Relaxed structures: Pnma MoO3(100) on Fddd Sc2Se3(001)

6 cells of MoO3(100) on 2 of Sc2Se3(001), with [001] along [100]; the film is strained by −1.5% and −2.0% in the plane and +2.6% along its normal. The learned potential PET-MAD placed the film on the substrate, for up to three pairs of terminations. DFT then relaxed up to 6 Å on each side of the interface, with the rest of the substrate held and the rest of the film rigid, and the same atoms of each slab alone.

The interface (36 Mo, 108 O, 32 Sc and 48 Se atoms), relaxed in r2SCAN+rVV10:
224
Lattice="-4.448 6.2713 0 -8.8421 -6.2713 0 0 0 57.6" pbc="T T F"
Se -8.993 -1.657 7.169
Se -2.348 -1.657 7.169
Se -10.946 1.654 7.171
Se -4.301 1.654 7.171
Sc -4.424 -3.13 7.543
Sc -2.227 3.141 7.543
Sc -7.746 -3.133 9.028
Sc -9.968 0.005 9.037
Sc -3.323 0.005 9.037
Sc -5.549 3.138 9.028
Se -12.201 -1.516 9.18
Se -5.556 -1.516 9.18
Se -7.738 1.521 9.177
Se -1.093 1.521 9.177
Se -6.617 -4.666 10.987
Se -8.868 -1.605 10.987
Se -4.42 1.606 10.987
Se -6.671 4.666 10.987
Sc -4.422 -3.135 11.08
Sc -2.225 3.136 11.08
Sc -7.744 -3.136 12.936
Sc -5.547 3.136 12.936
Se -9.957 -4.668 12.959
Se -5.53 -1.603 12.959
Se -7.76 1.603 12.959
Se -3.333 4.668 12.959
Se -6.643 -4.688 14.846
Se -8.845 -1.583 14.846
Sc -6.645 0 14.819
Sc 0 0 14.819
Se -4.446 1.583 14.846
Se -6.648 4.688 14.846
Sc -4.421 -3.136 14.873
Sc -2.224 3.136 14.873
Se -9.921 -4.718 16.732
Se -5.566 -1.554 16.732
Se -7.724 1.554 16.732
Se -3.369 4.718 16.732
Sc -7.744 -3.136 16.756
Sc -5.547 3.136 16.756
Se -6.664 -4.689 18.71
Se -8.823 -1.582 18.71
Sc -6.645 0 18.687
Sc 0 0 18.687
Se -4.467 1.582 18.71
Se -6.626 4.689 18.71
Sc -7.744 -3.136 20.624
Se -5.544 -1.552 20.597
Sc -9.968 0 20.569
Sc -3.323 0 20.569
Se -7.746 1.552 20.597
Se -1.101 1.552 20.597
Sc -5.547 3.136 20.624
Se -3.347 4.719 20.597
Se -8.858 -1.532 22.483
Se -2.213 -1.532 22.483
Sc -6.645 0 22.507
Sc 0 0 22.507
Se -11.077 1.532 22.483
Se -4.432 1.532 22.483
Se -12.159 -1.53 24.402
Se -5.526 -1.541 24.421
Sc -3.334 -0.009 24.436
Se -7.767 1.529 24.424
Se -1.128 1.537 24.403
Sc -9.955 0.007 24.454
Se -2.245 -1.569 26.34
Se -4.431 1.539 26.34
Sc -2.245 3.141 26.329
Se -8.872 -1.536 26.394
Sc -6.64 -0.008 26.383
Se -11.03 1.546 26.393
Sc -8.869 3.134 26.366
Sc -4.45 6.268 26.352
Se -12.049 -1.479 28.127
Se -1.294 1.468 28.099
Se -5.557 -1.608 28.201
Se -7.691 1.62 28.176
Sc -3.412 -0.078 28.256
Sc -9.845 0.071 28.324
O -2.775 -1.414 29.945
O -4.497 1.028 29.885
O -8.561 -0.794 30.01
O -10.316 1.613 29.951
O -8.578 -5.969 30.161
O -10.62 -2.905 30.16
O -6.152 2.82 31.433
O -6.913 -2.429 31.476
Mo -7.936 -1.001 31.606
Mo -4.856 1.075 31.568
Mo -10.132 2.057 31.602
Mo -7.144 4.262 31.566
Mo -10.799 -3.085 31.803
Mo -13.042 0.059 31.805
O -4.343 -2.877 31.906
O -6.545 0.257 31.912
O -11.982 -1.365 31.96
O -3.92 -0.312 32.043
O -9.873 -4.577 32.081
O -9.092 0.738 32.073
O -3.664 2.376 32.242
O -1.36 -0.878 32.295
O -7.274 -4.916 32.357
O -9.434 -1.869 32.391
O -5.789 -3.85 34.025
O -2.83 -1.947 33.975
O -7.915 -0.842 33.994
O -5.135 1.315 34.003
O -8.739 -6.042 34.144
O -10.972 -2.881 34.143
O -5.403 -1.218 34.416
O -10.563 -0.175 34.433
O -2.583 0.764 34.423
O -7.745 1.833 34.415
O -8.411 -3.353 34.464
O -4.764 3.94 34.452
Mo -7.386 -4.772 34.674
Mo -4.452 -2.682 34.674
Mo -9.597 -1.639 34.669
Mo -1.524 -0.638 34.668
Mo -6.682 0.448 34.673
Mo -3.748 2.512 34.673
O -7.326 -4.892 36.336
O -4.378 -2.801 36.336
O -9.55 -1.756 36.336
O -1.431 -0.711 36.336
O -6.602 0.334 36.336
O -3.655 2.425 36.336
O -9.929 -4.345 36.945
O -6.982 -2.254 36.945
O -12.153 -1.209 36.945
O -4.035 -0.164 36.945
O -9.206 0.881 36.945
O -6.259 2.972 36.945
Mo -9.993 -4.238 38.613
Mo -7.045 -2.148 38.613
Mo -12.217 -1.103 38.613
Mo -4.098 -0.057 38.613
Mo -9.27 0.988 38.613
Mo -6.322 3.078 38.613
O -8.747 -5.942 38.848
O -5.8 -3.851 38.848
O -10.971 -2.806 38.848
O -2.853 -1.761 38.848
O -8.024 -0.716 38.848
O -5.077 1.375 38.848
O -8.348 -3.419 39.184
O -5.401 -1.329 39.184
O -10.572 -0.283 39.184
O -2.454 0.762 39.184
O -7.625 1.807 39.184
O -4.678 3.898 39.184
O -9.838 -4.461 41.033
O -6.891 -2.37 41.033
O -12.062 -1.325 41.033
O -3.943 -0.28 41.033
O -9.115 0.765 41.033
O -6.167 2.856 41.033
O -7.21 -5.072 41.361
O -4.263 -2.981 41.361
O -9.434 -1.936 41.361
O -1.316 -0.891 41.361
O -6.487 0.154 41.361
O -3.54 2.245 41.361
Mo -8.195 -3.645 41.604
Mo -5.248 -1.554 41.604
Mo -10.419 -0.509 41.604
Mo -2.301 0.536 41.604
Mo -7.472 1.582 41.604
Mo -4.525 3.672 41.604
O -8.268 -3.53 43.274
O -5.321 -1.439 43.274
O -10.492 -0.394 43.274
O -2.373 0.651 43.274
O -7.545 1.696 43.274
O -4.598 3.787 43.274
O -8.633 -6.119 43.984
O -5.686 -4.029 43.984
O -10.857 -2.984 43.984
O -2.739 -1.939 43.984
O -7.91 -0.893 43.984
O -4.963 1.197 43.984
Mo -10.785 -3.096 45.65
Mo -7.837 -1.006 45.65
Mo -13.009 0.039 45.65
Mo -4.89 1.085 45.65
Mo -10.061 2.13 45.65
Mo -7.114 4.22 45.65
O -9.785 -4.511 45.901
O -6.838 -2.42 45.901
O -12.009 -1.375 45.901
O -3.89 -0.33 45.901
O -9.062 0.715 45.901
O -6.114 2.806 45.901
O -7.254 -4.954 46.218
O -4.307 -2.863 46.218
O -9.478 -1.818 46.218
O -1.36 -0.773 46.218
O -6.531 0.272 46.218
O -3.583 2.363 46.218
O -8.696 -6.045 48.083
O -5.749 -3.955 48.083
O -10.92 -2.909 48.083
O -2.802 -1.864 48.083
O -7.973 -0.819 48.083
O -5.026 1.272 48.083
O -8.391 -3.351 48.421
O -5.444 -1.26 48.421
O -10.615 -0.215 48.421
O -2.497 0.83 48.421
O -7.668 1.876 48.421
O -4.721 3.966 48.421
Mo -7.389 -4.768 48.669
Mo -4.442 -2.677 48.669
Mo -9.613 -1.632 48.669
Mo -1.494 -0.587 48.669
Mo -6.666 0.458 48.669
Mo -3.718 2.549 48.669
O -7.309 -4.879 50.328
O -4.361 -2.788 50.328
O -9.533 -1.743 50.328
O -1.414 -0.698 50.328
O -6.585 0.348 50.328
O -3.638 2.438 50.328

The strained slab of Pnma MoO3(100) alone (36 Mo and 108 O atoms), relaxed in r2SCAN+rVV10:
144
Lattice="-4.448 6.2713 0 -8.8421 -6.2713 0 0 0 33.6" pbc="T T F"
O -8.658 -6.123 6.692
O -5.709 -4.034 6.692
O -10.88 -2.99 6.692
O -2.761 -1.945 6.692
O -7.934 -0.898 6.692
O -4.988 1.194 6.692
Mo -10.803 -3.099 8.353
Mo -7.855 -1.009 8.353
Mo -13.027 0.037 8.352
Mo -4.908 1.082 8.352
Mo -10.079 2.127 8.353
Mo -7.132 4.217 8.353
O -9.796 -4.516 8.599
O -6.85 -2.426 8.599
O -12.021 -1.381 8.597
O -3.902 -0.335 8.597
O -9.073 0.71 8.598
O -6.126 2.8 8.599
O -7.271 -4.956 8.929
O -4.324 -2.864 8.929
O -9.495 -1.819 8.929
O -1.376 -0.774 8.929
O -6.547 0.27 8.929
O -3.6 2.361 8.929
O -8.714 -6.036 10.789
O -5.767 -3.946 10.789
O -10.938 -2.9 10.789
O -2.819 -1.855 10.789
O -7.99 -0.81 10.789
O -5.043 1.28 10.789
O -8.411 -3.342 11.111
O -5.463 -1.252 11.111
O -10.634 -0.206 11.111
O -2.515 0.84 11.111
O -7.687 1.885 11.111
O -4.74 3.974 11.111
Mo -7.408 -4.755 11.361
Mo -4.46 -2.664 11.362
Mo -9.632 -1.619 11.362
Mo -1.513 -0.574 11.362
Mo -6.684 0.472 11.361
Mo -3.737 2.562 11.361
O -7.329 -4.867 13.026
O -4.381 -2.776 13.026
O -9.553 -1.731 13.026
O -1.434 -0.686 13.026
O -6.605 0.36 13.026
O -3.658 2.45 13.026
O -9.932 -4.319 13.635
O -6.985 -2.229 13.635
O -12.156 -1.184 13.635
O -4.037 -0.138 13.635
O -9.209 0.907 13.635
O -6.262 2.997 13.635
Mo -9.996 -4.213 15.303
Mo -7.048 -2.123 15.303
Mo -12.22 -1.077 15.303
Mo -4.101 -0.032 15.303
Mo -9.272 1.013 15.303
Mo -6.325 3.104 15.303
O -8.75 -5.917 15.538
O -5.803 -3.826 15.538
O -10.974 -2.781 15.538
O -2.855 -1.736 15.538
O -8.027 -0.691 15.538
O -5.079 1.4 15.538
O -8.351 -3.394 15.873
O -5.404 -1.303 15.873
O -10.575 -0.258 15.873
O -2.456 0.787 15.873
O -7.628 1.832 15.873
O -4.68 3.923 15.873
O -9.841 -4.436 17.723
O -6.894 -2.345 17.723
O -12.065 -1.3 17.723
O -3.946 -0.255 17.723
O -9.117 0.791 17.723
O -6.17 2.881 17.723
O -7.213 -5.047 18.051
O -4.266 -2.956 18.051
O -9.437 -1.911 18.051
O -1.319 -0.866 18.051
O -6.49 0.18 18.051
O -3.543 2.27 18.051
Mo -8.198 -3.619 18.294
Mo -5.251 -1.529 18.294
Mo -10.422 -0.484 18.294
Mo -2.303 0.562 18.294
Mo -7.475 1.607 18.294
Mo -4.527 3.697 18.294
O -8.271 -3.505 19.963
O -5.324 -1.414 19.963
O -10.495 -0.369 19.963
O -2.376 0.676 19.963
O -7.548 1.722 19.963
O -4.6 3.812 19.963
O -8.636 -6.094 20.674
O -5.689 -4.004 20.674
O -10.86 -2.958 20.674
O -2.741 -1.913 20.674
O -7.913 -0.868 20.674
O -4.965 1.222 20.674
Mo -10.787 -3.071 22.339
Mo -7.84 -0.981 22.339
Mo -13.011 0.065 22.339
Mo -4.893 1.11 22.339
Mo -10.064 2.155 22.339
Mo -7.117 4.245 22.339
O -9.788 -4.486 22.59
O -6.84 -2.395 22.59
O -12.012 -1.35 22.59
O -3.893 -0.305 22.59
O -9.064 0.741 22.59
O -6.117 2.831 22.59
O -7.257 -4.928 22.908
O -4.31 -2.838 22.908
O -9.481 -1.793 22.908
O -1.362 -0.748 22.908
O -6.534 0.298 22.908
O -3.586 2.388 22.908
O -8.699 -6.02 24.773
O -5.752 -3.929 24.773
O -10.923 -2.884 24.773
O -2.805 -1.839 24.773
O -7.976 -0.794 24.773
O -5.029 1.297 24.773
O -8.394 -3.325 25.111
O -5.447 -1.235 25.111
O -10.618 -0.19 25.111
O -2.499 0.856 25.111
O -7.671 1.901 25.111
O -4.723 3.991 25.111
Mo -7.392 -4.743 25.358
Mo -4.444 -2.652 25.358
Mo -9.616 -1.607 25.358
Mo -1.497 -0.562 25.358
Mo -6.668 0.483 25.358
Mo -3.721 2.574 25.358
O -7.311 -4.853 27.018
O -4.364 -2.763 27.018
O -9.535 -1.718 27.018
O -1.417 -0.672 27.018
O -6.588 0.373 27.018
O -3.641 2.463 27.018
